Relaxed point defects in Ba4GeTe2 (I-42d)

Each is one defect in a periodic cell, named by the atoms that it adds and removes. Nearby atoms may have rearranged, and its site needn't be the most stable one. Unless it was free, the lattice is the bulk crystal's, which may come from another functional.

One Te vacancy (Ba48Ge12Te23), relaxed in r2SCAN+rVV10:
83
Lattice="10.2251 0 0 0 -10.2251 0 0 0 -31.4543" pbc="T T T"
Ge 0.031 -10.191 -31.444
Ba 7.076 -9.527 -30.996
Ba 3.263 -0.556 -30.94
Te 6.322 -2.556 -30.144
Ba 7.076 -5.811 -29.291
Ba 3.263 -4.556 -29.348
Ge 0.031 -5.146 -28.844
Ba 0.653 -8.365 -28.367
Ba 9.551 -1.949 -28.365
Te 7.652 -9.065 -27.522
Te 2.562 -1.226 -27.536
Ba 4.403 -8.339 -26.712
Ba 5.804 -1.935 -26.69
Ge 5.116 -5.15 -26.258
Ba 8.309 -5.84 -25.751
Ba 1.913 -4.451 -25.788
Te 1.189 -7.693 -24.905
Te 9.031 -2.588 -24.91
Ba 8.313 -9.564 -24.06
Ba 1.909 -0.718 -24.066
Ge 5.109 -0.024 -23.61
Ba 4.416 -7.051 -23.156
Ba 5.799 -3.221 -23.139
Te 7.662 -6.323 -22.287
Te 2.553 -3.943 -22.299
Ba 0.688 -7.045 -21.441
Ba 9.532 -3.222 -21.436
Ge 10.219 -0.02 -20.975
Ba 7.019 -9.548 -20.516
Ba 3.194 -0.706 -20.517
Te 3.917 -7.682 -19.67
Te 6.296 -2.57 -19.669
Ba 7.019 -5.817 -18.815
Ba 3.195 -4.434 -18.82
Ge 10.22 -5.121 -18.354
Ba 0.687 -8.32 -17.888
Ba 9.53 -1.919 -17.894
Te 7.664 -9.042 -17.043
Te 2.552 -1.197 -17.041
Ba 4.416 -8.319 -16.19
Ba 5.8 -1.92 -16.195
Ge 5.108 -5.118 -15.73
Ba 8.308 -5.805 -15.266
Ba 1.908 -4.422 -15.268
Te 1.185 -7.669 -14.417
Te 9.029 -2.556 -14.417
Ba 8.308 -9.533 -13.567
Ba 1.908 -0.691 -13.566
Ge 5.108 -10.22 -13.103
Ba 4.416 -7.018 -12.643
Ba 5.8 -3.193 -12.638
Te 7.664 -6.296 -11.791
Te 2.552 -3.916 -11.792
Ba 0.687 -7.018 -10.945
Ba 9.53 -3.194 -10.939
Ge 10.22 -10.217 -10.48
Ba 7.019 -9.521 -10.018
Ba 3.195 -0.679 -10.013
Te 3.917 -7.655 -9.163
Te 6.296 -2.542 -9.164
Ba 7.019 -5.789 -8.318
Ba 3.194 -4.407 -8.317
Ge 10.219 -5.093 -7.858
Ba 0.688 -8.293 -7.392
Ba 9.532 -1.89 -7.397
Te 7.662 -9.014 -6.546
Te 2.553 -1.169 -6.534
Ba 4.416 -8.287 -5.677
Ba 5.799 -1.892 -5.694
Ge 5.109 -5.089 -5.223
Ba 8.313 -5.774 -4.774
Ba 1.909 -4.394 -4.767
Te 1.189 -7.645 -3.928
Te 9.031 -2.524 -3.923
Ba 8.309 -9.498 -3.082
Ba 1.913 -0.662 -3.045
Ge 5.116 -10.187 -2.575
Ba 4.403 -6.999 -2.121
Ba 5.804 -3.177 -2.143
Te 7.652 -6.273 -1.311
Te 2.562 -3.887 -1.297
Ba 0.653 -6.973 -0.466
Ba 9.551 -3.163 -0.468
